Relaxed structures: F-43m BAs(111)B on R-3m RbLuS2(0001)

8 cells of BAs(111)B on 6 of RbLuS2(0001), with [10-1] along [1-100]; the film is strained by +1.2% and +1.2% in the plane and −0.1% along its normal. The learned potential PET-MAD placed the film on the substrate, for up to three pairs of terminations. DFT then relaxed up to 6 Å on each side of the interface, with the rest of the substrate held and the rest of the film rigid, and the same atoms of each slab alone.

The interface (64 As, 64 B, 18 Lu, 18 Rb and 36 S atoms), relaxed in r2SCAN+rVV10:
200
Lattice="-5.9229 -3.4196 0 5.9229 -10.2587 0 0 0 60.48" pbc="T T F"
Rb 1.953 -10.271 6.804
Rb -0.021 -6.852 6.804
Rb -1.996 -3.432 6.804
S -0.009 -11.401 8.883
S 3.946 -11.398 8.874
S -1.984 -7.982 8.883
S 1.972 -7.978 8.874
S -3.958 -4.562 8.883
S -0.002 -4.559 8.874
Lu 1.95 -12.549 10.337
Lu -0.024 -9.129 10.337
Lu 3.956 -9.115 10.316
Lu -1.998 -5.71 10.337
Lu 1.981 -5.695 10.316
Lu 0.007 -2.275 10.316
S 1.977 -10.255 11.784
S 5.911 -10.263 11.784
S 0.003 -6.835 11.784
S 3.937 -6.844 11.784
S -1.971 -3.415 11.784
S 1.962 -3.424 11.784
Rb 0 -11.399 14.103
Rb -1.974 -7.979 14.103
Rb 1.974 -7.979 14.103
Rb -3.949 -4.559 14.103
Rb 0 -4.559 14.103
Rb -1.974 -1.14 14.103
S 0 -9.119 16.461
S 3.949 -9.119 16.461
S -1.974 -5.699 16.461
S 1.974 -5.699 16.461
S -3.949 -2.28 16.461
S 0 -2.28 16.461
Lu 1.974 -10.259 17.903
Lu 0 -6.839 17.903
Lu 3.949 -6.839 17.903
Lu -1.974 -3.42 17.903
Lu 1.974 -3.42 17.903
Lu 0 0 17.903
S 0 -11.399 19.345
S -1.974 -7.979 19.345
S 1.974 -7.979 19.345
S -3.949 -4.559 19.345
S 0 -4.559 19.345
S -1.974 -1.14 19.345
Rb 0 -9.119 21.703
Rb 3.949 -9.119 21.703
Rb -1.974 -5.699 21.703
Rb 1.974 -5.699 21.703
Rb -3.949 -2.28 21.703
Rb 0 -2.28 21.703
S -1.978 -10.243 24.043
S 1.964 -10.249 24.028
S -3.942 -6.847 24.047
S -0.018 -6.846 24.047
S -5.908 -3.412 24.024
S -1.972 -3.433 24.031
Lu -0.013 -11.39 25.502
Lu -1.996 -7.988 25.55
Lu 1.975 -7.96 25.504
Lu -3.95 -4.574 25.509
Lu 0.013 -4.565 25.511
Lu -1.956 -1.13 25.463
S 1.983 -12.532 26.853
S 0.002 -9.104 26.911
S 3.958 -9.12 26.861
S -1.964 -5.701 26.918
S 1.953 -5.711 26.93
S -0.001 -2.269 26.873
Rb 2.002 -10.268 29.062
Rb -1.979 -3.384 29.106
Rb -0.043 -6.858 29.361
As -2.981 -8.468 31.933
As 2.943 -11.89 32.005
As 0.051 -10.212 31.968
As 2.938 -8.546 31.967
As -2.967 -5.168 31.967
As 0.074 -3.411 31.962
B -3.957 -6.781 32.938
B 1.963 -10.19 32.953
B -1.441 -11.135 33.154
B -1.448 -9.327 33.18
B 2.921 -6.801 33.179
B -1.429 -4.317 33.171
B -2.991 -3.418 33.183
B -1.426 -2.516 33.183
As 1.983 -10.225 35.005
As -3.94 -6.808 34.997
As -1.004 -11.892 35.051
As -1.009 -8.572 35.067
As 2.046 -6.808 35.067
As -1.002 -5.056 35.067
As -3.875 -3.396 35.067
As -1.003 -1.738 35.066
B 1.004 -11.933 35.697
B 3.951 -10.232 35.697
B 1.001 -8.526 35.703
B -1.975 -6.813 35.701
B -4.919 -5.11 35.704
B 1.006 -5.092 35.702
B -1.961 -10.235 35.869
B -1.96 -3.397 35.871
As 1 -11.943 37.824
As -1.962 -10.233 37.824
As 3.961 -10.233 37.824
As 1 -8.523 37.824
As -1.962 -6.813 37.824
As -4.923 -5.104 37.824
As 1 -5.104 37.824
As -1.962 -3.394 37.824
B 0.012 -13.652 38.507
B 2.974 -11.942 38.507
B 0.012 -10.233 38.507
B -2.949 -8.523 38.507
B 2.974 -8.523 38.507
B 0.012 -6.813 38.507
B -2.949 -5.103 38.507
B 0.012 -3.393 38.507
As 0.012 -13.652 40.581
As 2.974 -11.943 40.581
As 0.013 -10.233 40.581
As -2.949 -8.523 40.581
As 2.974 -8.523 40.581
As 0.012 -6.813 40.581
As -2.949 -5.104 40.581
As 0.012 -3.394 40.581
B -0.975 -11.942 41.263
B 1.987 -10.233 41.263
B -0.975 -8.523 41.263
B -3.936 -6.813 41.263
B 1.987 -6.813 41.263
B -0.975 -5.103 41.263
B -3.936 -3.393 41.263
B -0.975 -1.684 41.263
As -0.975 -11.943 43.337
As 1.987 -10.233 43.337
As -0.975 -8.523 43.337
As -3.936 -6.813 43.337
As 1.987 -6.813 43.337
As -0.975 -5.104 43.337
As -3.936 -3.394 43.337
As -0.975 -1.684 43.337
B 0.999 -11.942 44.02
B -1.962 -10.233 44.02
B 3.961 -10.233 44.02
B 0.999 -8.523 44.02
B -1.962 -6.813 44.02
B -4.923 -5.103 44.02
B 0.999 -5.103 44.02
B -1.962 -3.393 44.02
As 1 -11.943 46.093
As -1.962 -10.233 46.093
As 3.961 -10.233 46.093
As 1 -8.523 46.093
As -1.962 -6.813 46.093
As -4.923 -5.104 46.093
As 1 -5.104 46.093
As -1.962 -3.394 46.093
B 0.012 -13.652 46.776
B 2.974 -11.942 46.776
B 0.012 -10.233 46.776
B -2.949 -8.523 46.776
B 2.974 -8.523 46.776
B 0.012 -6.813 46.776
B -2.949 -5.103 46.776
B 0.012 -3.393 46.776
As 0.032 -13.621 48.834
As 2.944 -11.939 48.835
As 0.032 -10.257 48.833
As 0.032 -6.782 48.834
As 2.944 -5.1 48.835
As 0.032 -3.418 48.833
As 2.979 -8.52 48.892
As -2.944 -5.1 48.892
B -0.972 -8.521 49.249
B -0.972 -1.682 49.249
B -0.983 -11.939 49.594
B 1.997 -10.217 49.596
B -3.926 -6.798 49.596
B 1.997 -6.822 49.596
B -0.983 -5.1 49.594
B -3.926 -3.403 49.596
As -0.972 -8.517 51.208
As -0.972 -1.677 51.208
As -0.982 -11.934 51.808
As 1.997 -10.212 51.809
As -3.926 -6.792 51.809
As 1.999 -6.819 51.81
As -0.982 -5.095 51.808
As -3.924 -3.399 51.81
B 1.004 -11.937 52.004
B 1.004 -5.097 52.004
B 4.087 -10.436 52.299
B -1.835 -10.017 52.304
B 0.758 -8.516 52.302
B -1.836 -7.016 52.299
B -1.835 -3.178 52.304
B 0.758 -1.677 52.302
As -0.966 -8.515 53.839
As -0.966 -1.676 53.839

The strained slab of F-43m BAs(111)B alone (64 As and 64 B atoms), relaxed in r2SCAN+rVV10:
128
Lattice="-5.9229 -3.4196 0 5.9229 -10.2587 0 0 0 35.84" pbc="T T F"
As 2.956 -11.909 6.905
As 0.033 -10.217 6.904
As -2.967 -8.49 6.906
As 2.955 -8.531 6.904
As -2.968 -5.112 6.907
As 0.033 -3.377 6.904
B 1.967 -10.193 7.902
B -3.957 -6.774 7.903
B -1.45 -11.118 8.172
B -1.449 -9.341 8.184
B 2.936 -6.805 8.185
B -1.45 -4.277 8.174
B -2.986 -3.385 8.186
B -1.449 -2.501 8.185
As 1.981 -10.221 9.972
As -3.94 -6.801 9.973
As -1.005 -11.885 10.054
As -1.007 -8.571 10.06
As 2.047 -6.804 10.061
As -1.007 -5.047 10.055
As -3.876 -3.386 10.062
As -1.009 -1.729 10.061
B 1.005 -11.925 10.69
B 3.946 -10.225 10.69
B 1.003 -8.523 10.694
B -1.976 -6.809 10.69
B -4.921 -5.104 10.694
B 1.004 -5.084 10.69
B -1.962 -10.229 10.868
B -1.961 -3.389 10.868
As 0.998 -11.935 12.818
As -1.963 -10.226 12.818
As 3.959 -10.226 12.818
As 0.998 -8.516 12.818
As -1.963 -6.806 12.818
As -4.925 -5.096 12.818
As 0.998 -5.096 12.818
As -1.963 -3.386 12.818
B 0.011 -13.645 13.501
B 2.972 -11.935 13.501
B 0.011 -10.225 13.501
B -2.951 -8.515 13.501
B 2.972 -8.515 13.501
B 0.011 -6.806 13.501
B -2.951 -5.096 13.501
B 0.011 -3.386 13.501
As 0.011 -13.645 15.575
As 2.972 -11.935 15.575
As 0.011 -10.226 15.575
As -2.951 -8.516 15.575
As 2.972 -8.516 15.575
As 0.011 -6.806 15.575
As -2.951 -5.096 15.575
As 0.011 -3.386 15.575
B -0.976 -11.935 16.257
B 1.985 -10.225 16.257
B -0.977 -8.515 16.257
B -3.938 -6.806 16.257
B 1.985 -6.806 16.257
B -0.977 -5.096 16.257
B -3.938 -3.386 16.257
B -0.976 -1.676 16.257
As -0.976 -11.935 18.331
As 1.985 -10.226 18.331
As -0.976 -8.516 18.331
As -3.938 -6.806 18.331
As 1.985 -6.806 18.331
As -0.976 -5.096 18.331
As -3.938 -3.386 18.331
As -0.976 -1.677 18.331
B 0.998 -11.935 19.014
B -1.964 -10.225 19.014
B 3.959 -10.225 19.014
B 0.998 -8.516 19.014
B -1.964 -6.806 19.014
B -4.925 -5.096 19.014
B 0.998 -5.096 19.014
B -1.964 -3.386 19.014
As 0.998 -11.935 21.088
As -1.963 -10.226 21.088
As 3.959 -10.226 21.088
As 0.998 -8.516 21.088
As -1.963 -6.806 21.088
As -4.925 -5.096 21.088
As 0.998 -5.096 21.088
As -1.963 -3.386 21.088
B 0.011 -13.645 21.77
B 2.972 -11.935 21.77
B 0.011 -10.225 21.77
B -2.951 -8.515 21.77
B 2.972 -8.515 21.77
B 0.011 -6.806 21.77
B -2.951 -5.096 21.77
B 0.011 -3.386 21.77
As 0.03 -13.614 23.828
As 2.943 -11.931 23.829
As 0.031 -10.25 23.827
As -2.98 -8.512 23.829
As 0.03 -6.775 23.828
As 0.031 -3.41 23.827
As 2.977 -8.512 23.886
As -2.946 -5.093 23.886
B -0.974 -8.514 24.243
B -0.974 -1.675 24.243
B -0.984 -11.932 24.589
B 1.995 -10.21 24.59
B -3.928 -6.79 24.59
B 1.996 -6.815 24.59
B -0.984 -5.093 24.589
B -3.927 -3.396 24.59
As -0.973 -8.509 26.203
As -0.973 -1.67 26.203
As -0.984 -11.927 26.803
As 1.995 -10.204 26.803
As -3.928 -6.785 26.803
As 1.997 -6.812 26.804
As -0.984 -5.088 26.803
As -3.926 -3.392 26.804
B 1.003 -11.929 26.998
B 1.003 -5.09 26.998
B 4.086 -10.429 27.294
B -1.836 -10.01 27.298
B 0.757 -8.509 27.297
B -1.837 -7.009 27.294
B -1.836 -3.171 27.298
B 0.757 -1.67 27.297
As -0.968 -8.508 28.833
As -0.967 -1.668 28.833

The interface (64 As, 64 B, 18 Lu, 18 Rb and 36 S atoms), relaxed in r2SCAN+rVV10:
200
Lattice="-5.9229 -3.4196 0 5.9229 -10.2587 0 0 0 60.48" pbc="T T F"
Rb 1.953 -10.271 7.683
Rb -0.021 -6.852 7.683
Rb -1.996 -3.432 7.683
S -0.009 -11.401 9.761
S 3.946 -11.398 9.752
S -1.984 -7.982 9.761
S 1.972 -7.978 9.752
S -3.958 -4.562 9.761
S -0.002 -4.559 9.752
Lu 1.95 -12.549 11.216
Lu -0.024 -9.129 11.216
Lu 3.956 -9.115 11.195
Lu -1.998 -5.71 11.216
Lu 1.981 -5.695 11.195
Lu 0.007 -2.275 11.195
S 1.977 -10.255 12.662
S 5.911 -10.263 12.663
S 0.003 -6.835 12.662
S 3.937 -6.844 12.663
S -1.971 -3.415 12.662
S 1.962 -3.424 12.663
Rb 0 -11.399 14.981
Rb -1.974 -7.979 14.981
Rb 1.974 -7.979 14.981
Rb -3.949 -4.559 14.981
Rb 0 -4.559 14.981
Rb -1.974 -1.14 14.981
S 0 -9.119 17.34
S 3.949 -9.119 17.34
S -1.974 -5.699 17.34
S 1.974 -5.699 17.34
S -3.949 -2.28 17.34
S 0 -2.28 17.34
Lu 1.974 -10.259 18.781
Lu 0 -6.839 18.781
Lu 3.949 -6.839 18.781
Lu -1.974 -3.42 18.781
Lu 1.974 -3.42 18.781
Lu 0 0 18.781
S 0 -11.399 20.223
S -1.974 -7.979 20.223
S 1.974 -7.979 20.223
S -3.949 -4.559 20.223
S 0 -4.559 20.223
S -1.974 -1.14 20.223
Rb 0 -9.119 22.582
Rb 3.949 -9.119 22.582
Rb -1.974 -5.699 22.582
Rb 1.974 -5.699 22.582
Rb -3.949 -2.28 22.582
Rb 0 -2.28 22.582
S -0.001 -13.671 24.916
S -1.968 -10.256 24.915
S 1.959 -10.263 24.924
S -3.939 -6.83 24.904
S -0.003 -6.841 24.91
S -1.984 -3.419 24.911
Lu 0.015 -4.544 26.35
Lu -0.028 -11.409 26.389
Lu 3.958 -11.387 26.366
Lu -1.984 -7.978 26.374
Lu 1.99 -7.97 26.366
Lu -3.963 -4.569 26.376
S -0.008 -9.103 27.785
S 3.935 -9.123 27.803
S -1.966 -5.692 27.78
S 1.985 -5.684 27.759
S -3.953 -2.289 27.771
S 0.004 -2.278 27.772
Rb 1.873 -10.328 29.928
Rb 0.073 -6.766 29.912
Rb -1.96 -3.402 29.925
B -1.352 -9.073 32.567
B -4.324 -3.944 32.566
As 2.624 -9.108 33.112
As -0.333 -4.003 33.096
As -0.385 -10.748 33.304
As -0.381 -7.402 33.344
As 2.627 -5.658 33.281
As -3.347 -5.621 33.291
As -3.335 -2.254 33.288
As -0.346 -0.531 33.266
B -1.287 -2.342 33.947
B 1.607 -10.733 33.965
B 4.538 -9.052 33.955
B 1.675 -7.463 33.965
B -1.36 -5.609 33.968
B 1.578 -3.922 33.951
B -1.353 -9.085 34.283
B -4.315 -3.949 34.27
As 1.611 -10.797 36.061
As 4.582 -9.085 36.055
As 1.619 -7.377 36.063
As -1.353 -5.666 36.064
As 1.619 -3.954 36.054
As -1.342 -2.252 36.051
As -1.35 -9.087 36.236
As -4.311 -3.953 36.225
B 3.593 -10.801 36.749
B 0.616 -12.485 36.792
B 0.65 -9.087 36.787
B -2.347 -7.357 36.792
B 3.581 -7.4 36.789
B 0.63 -5.668 36.753
B -2.312 -3.955 36.786
B 0.618 -2.267 36.784
As 0.629 -12.509 38.853
As 3.59 -10.799 38.853
As 0.629 -9.089 38.853
As -2.333 -7.379 38.853
As 3.59 -7.379 38.853
As 0.629 -5.67 38.853
As -2.332 -3.96 38.853
As 0.629 -2.25 38.853
B -0.358 -10.799 39.535
B 2.603 -9.089 39.535
B -0.358 -7.379 39.535
B -3.32 -5.669 39.535
B 2.603 -5.669 39.535
B -0.358 -3.959 39.535
B -3.32 -2.25 39.535
B -0.358 -0.54 39.535
As -0.358 -10.799 41.609
As 2.603 -9.089 41.609
As -0.358 -7.379 41.609
As -3.32 -5.67 41.609
As 2.603 -5.67 41.609
As -0.358 -3.96 41.609
As -3.32 -2.25 41.609
As -0.358 -0.54 41.609
B 1.616 -10.799 42.292
B -1.346 -9.089 42.292
B 4.577 -9.089 42.292
B 1.616 -7.379 42.292
B -1.345 -5.669 42.292
B -4.307 -3.959 42.292
B 1.616 -3.96 42.292
B -1.345 -2.25 42.292
As 1.616 -10.799 44.365
As -1.345 -9.089 44.365
As 4.577 -9.089 44.365
As 1.616 -7.379 44.365
As -1.345 -5.67 44.365
As -4.307 -3.96 44.365
As 1.616 -3.96 44.365
As -1.345 -2.25 44.365
B 0.629 -12.509 45.048
B 3.59 -10.799 45.048
B 0.629 -9.089 45.048
B -2.333 -7.379 45.048
B 3.59 -7.379 45.048
B 0.629 -5.669 45.048
B -2.333 -3.96 45.048
B 0.629 -2.25 45.048
As 0.629 -12.509 47.122
As 3.59 -10.799 47.122
As 0.629 -9.089 47.122
As -2.333 -7.379 47.122
As 3.59 -7.379 47.122
As 0.629 -5.67 47.122
As -2.332 -3.96 47.122
As 0.629 -2.25 47.122
B -0.358 -10.799 47.804
B 2.603 -9.089 47.804
B -0.358 -7.379 47.804
B -3.32 -5.669 47.804
B 2.603 -5.669 47.804
B -0.358 -3.959 47.804
B -3.32 -2.25 47.804
B -0.358 -0.54 47.804
As -0.358 -10.795 49.864
As 2.61 -9.081 49.865
As -0.354 -7.375 49.873
As -3.313 -5.662 49.865
As 2.61 -5.67 49.864
As -0.358 -3.956 49.864
As -3.313 -2.25 49.864
As -0.354 -0.536 49.873
B 1.621 -10.796 50.503
B 1.621 -3.956 50.503
B -1.343 -9.091 50.56
B 4.579 -9.08 50.562
B 1.627 -7.377 50.56
B -1.344 -5.66 50.562
B -4.296 -3.957 50.56
B -1.343 -2.252 50.56
As 1.621 -10.793 52.648
As 1.621 -3.954 52.648
As -1.403 -9.191 52.713
As 4.522 -8.978 52.715
As 1.733 -7.375 52.714
As -1.401 -5.559 52.715
As -4.19 -3.956 52.714
As -1.403 -2.352 52.713
B 0.59 -12.575 52.844
B 3.678 -10.794 52.845
B 0.588 -9.014 52.843
B -2.245 -7.375 52.845
B 0.59 -5.736 52.844
B 0.588 -2.175 52.843

The strained slab of F-43m BAs(111)B alone (64 As and 64 B atoms), relaxed in r2SCAN+rVV10:
128
Lattice="-5.9229 -3.4196 0 5.9229 -10.2587 0 0 0 33.6" pbc="T T F"
B -1.356 -9.066 6.675
B -4.318 -3.937 6.674
As 2.626 -9.124 7.151
As -0.335 -3.995 7.152
As -0.393 -10.734 7.397
As -0.389 -7.403 7.397
As 2.643 -5.653 7.397
As -3.354 -5.605 7.397
As -3.35 -2.274 7.397
As -0.318 -0.524 7.397
B 1.608 -10.732 8.034
B 4.528 -9.047 8.034
B 1.674 -7.476 8.018
B -1.354 -5.603 8.034
B 1.567 -3.917 8.034
B -1.287 -2.346 8.017
B -1.349 -9.079 8.389
B -4.31 -3.949 8.388
As 1.608 -10.791 10.141
As 4.579 -9.077 10.141
As 1.617 -7.375 10.132
As -1.353 -5.661 10.141
As 1.617 -3.947 10.141
As -1.345 -2.245 10.132
As -1.349 -9.079 10.334
As -4.31 -3.949 10.334
B 3.59 -10.794 10.834
B 0.628 -5.664 10.834
B 0.614 -12.478 10.882
B 0.652 -9.081 10.875
B 3.577 -7.393 10.875
B -2.347 -7.349 10.882
B -2.31 -3.952 10.875
B 0.616 -2.264 10.875
As 0.628 -12.501 12.94
As 3.589 -10.792 12.94
As 0.628 -9.082 12.94
As -2.334 -7.372 12.94
As 3.589 -7.372 12.94
As 0.628 -5.662 12.94
As -2.334 -3.952 12.94
As 0.628 -2.243 12.94
B -0.36 -10.791 13.623
B 2.602 -9.081 13.623
B -0.36 -7.372 13.623
B -3.321 -5.662 13.623
B 2.602 -5.662 13.623
B -0.36 -3.952 13.623
B -3.321 -2.242 13.623
B -0.36 -0.532 13.623
As -0.359 -10.792 15.696
As 2.602 -9.082 15.696
As -0.359 -7.372 15.696
As -3.321 -5.662 15.696
As 2.602 -5.662 15.696
As -0.359 -3.952 15.696
As -3.321 -2.243 15.696
As -0.359 -0.533 15.696
B 1.615 -10.791 16.379
B -1.347 -9.081 16.379
B 4.576 -9.081 16.379
B 1.615 -7.372 16.379
B -1.347 -5.662 16.379
B -4.308 -3.952 16.379
B 1.615 -3.952 16.379
B -1.347 -2.242 16.379
As 1.615 -10.792 18.453
As -1.347 -9.082 18.453
As 4.576 -9.082 18.453
As 1.615 -7.372 18.453
As -1.347 -5.662 18.453
As -4.308 -3.952 18.453
As 1.615 -3.952 18.453
As -1.346 -2.243 18.453
B 0.628 -12.501 19.135
B 3.589 -10.791 19.135
B 0.628 -9.081 19.135
B -2.334 -7.372 19.135
B 3.589 -7.372 19.135
B 0.628 -5.662 19.135
B -2.334 -3.952 19.135
B 0.628 -2.242 19.135
As 0.628 -12.501 21.209
As 3.589 -10.792 21.209
As 0.628 -9.082 21.209
As -2.334 -7.372 21.209
As 3.589 -7.372 21.209
As 0.628 -5.662 21.209
As -2.334 -3.952 21.209
As 0.628 -2.243 21.209
B -0.36 -10.791 21.892
B 2.602 -9.081 21.892
B -0.36 -7.372 21.892
B -3.321 -5.662 21.892
B 2.602 -5.662 21.892
B -0.36 -3.952 21.892
B -3.321 -2.242 21.892
B -0.36 -0.532 21.892
As -0.359 -10.788 23.951
As 2.609 -9.074 23.952
As -0.355 -7.367 23.96
As -3.314 -5.654 23.952
As 2.609 -5.662 23.951
As -0.359 -3.948 23.951
As -3.314 -2.243 23.951
As -0.355 -0.528 23.96
B 1.62 -10.788 24.59
B -1.344 -9.083 24.648
B 4.577 -9.072 24.649
B 1.625 -7.369 24.648
B -1.345 -5.653 24.649
B -4.297 -3.95 24.648
B 1.62 -3.949 24.59
B -1.345 -2.244 24.648
As 1.62 -10.785 26.735
As 1.62 -3.946 26.735
As -1.404 -9.184 26.8
As 4.521 -8.971 26.803
As 1.731 -7.368 26.802
As -1.402 -5.551 26.803
As -4.191 -3.948 26.802
As -1.404 -2.345 26.8
B 0.589 -12.567 26.931
B 3.677 -10.787 26.932
B 0.587 -9.007 26.93
B -2.246 -7.367 26.932
B 0.589 -5.728 26.931
B 0.587 -2.168 26.93
